Relaxed crystal structures

CsAgSe (P63/mmc), relaxed in PBE:
{"group": "P6_3/mmc", "cell": {"a": 4.621, "c": 10.901}, "sites": [["Cs", "2a", 0, 0, 0], ["Ag", "2d", "1/3", "2/3", 0.75], ["Se", "2c", "1/3", "2/3", 0.25]]}

AgScSe2 (R3m), relaxed in PBE:
{"group": "R3m", "cell": {"a": 3.956, "c": 21.412}, "sites": [["Sc", "3a", 0, 0, 0], ["Ag", "3a", 0, 0, 0.1474], ["Se", "3a", 0, 0, 0.2671], ["Se", "3a", 0, 0, 0.7412]]}
